Relaxed crystal structures

NaGe (C2/c), relaxed in r2SCAN:
{"group": "C2/c", "cell": {"a": 12.166, "b": 6.541, "c": 11.175, "beta": 117.73}, "sites": [["Na", "8f", 0.3565, 0.6659, 0.3584], ["Na", "8f", 0.6337, 0.9137, 0.4484], ["Ge", "8f", 0.4316, 0.1953, 0.3136], ["Ge", "8f", 0.6001, 0.4625, 0.3622]]}

Cs3NaGe4 (Cmcm), relaxed in r2SCAN:
{"group": "Cmcm", "cell": {"a": 13.573, "b": 9.302, "c": 10.22}, "sites": [["Cs", "8e", 0.2845, 0, 0], ["Cs", "4c", 0, 0.6953, 0.25], ["Na", "4a", 0, 0, 0], ["Ge", "8f", 0, 0.2974, 0.1259], ["Ge", "8g", 0.0979, 0.1051, 0.25]]}

Cs3NaGe4 (Cmcm), relaxed in r2SCAN:
{"group": "Cmcm", "cell": {"a": 6.945, "b": 16.173, "c": 10.295}, "sites": [["Cs", "8f", 0, 0.387, 0.054], ["Cs", "4c", 0, 0.7619, 0.25], ["Na", "4a", 0, 0, 0], ["Ge", "8f", 0, 0.166, 0.1274], ["Ge", "8g", 0.191, 0.0539, 0.25]]}

K3NaGe4 (Cmcm), relaxed in r2SCAN:
{"group": "Cmcm", "cell": {"a": 6.543, "b": 15.294, "c": 9.837}, "sites": [["K", "8f", 0, 0.3887, 0.0482], ["K", "4c", 0, 0.7607, 0.25], ["Na", "4a", 0, 0, 0], ["Ge", "8f", 0, 0.1761, 0.1211], ["Ge", "8g", 0.2059, 0.0589, 0.25]]}

Rb3NaGe4 (Cmcm), relaxed in r2SCAN:
{"group": "Cmcm", "cell": {"a": 6.741, "b": 15.643, "c": 10.075}, "sites": [["Rb", "8f", 0, 0.3884, 0.0505], ["Rb", "4c", 0, 0.7615, 0.25], ["Na", "4a", 0, 0, 0], ["Ge", "8f", 0, 0.1713, 0.1244], ["Ge", "8g", 0.198, 0.056, 0.25]]}

Rb3NaGe4 (Cc), relaxed in r2SCAN:
{"group": "Cc", "cell": {"a": 14.415, "b": 7, "c": 13.412, "beta": 124.58}, "sites": [["Rb", "4a", 0.3565, 0.6944, 0.358], ["Rb", "4a", 0.6399, 0.679, 0.134], ["Rb", "4a", 0.357, 0.9212, 0.0535], ["Na", "4a", 0.635, 0.9516, 0.4154], ["Ge", "4a", 0.4494, 0.2337, 0.3173], ["Ge", "4a", 0.5608, 0.2456, 0.2151], ["Ge", "4a", 0.5652, 0.5267, 0.3356], ["Ge", "4a", 0.3814, 0.439, 0.1332]]}

Rb3NaGe4 (P-4m2), relaxed in r2SCAN:
{"group": "P-4m2", "cell": {"a": 6.631, "c": 6.784}, "sites": [["Rb", "2g", 0, 0.5, 0.3263], ["Rb", "1b", 0.5, 0.5, 0], ["Na", "1d", 0, 0, 0.5], ["Ge", "4j", 0.2043, 0, 0.1234]]}
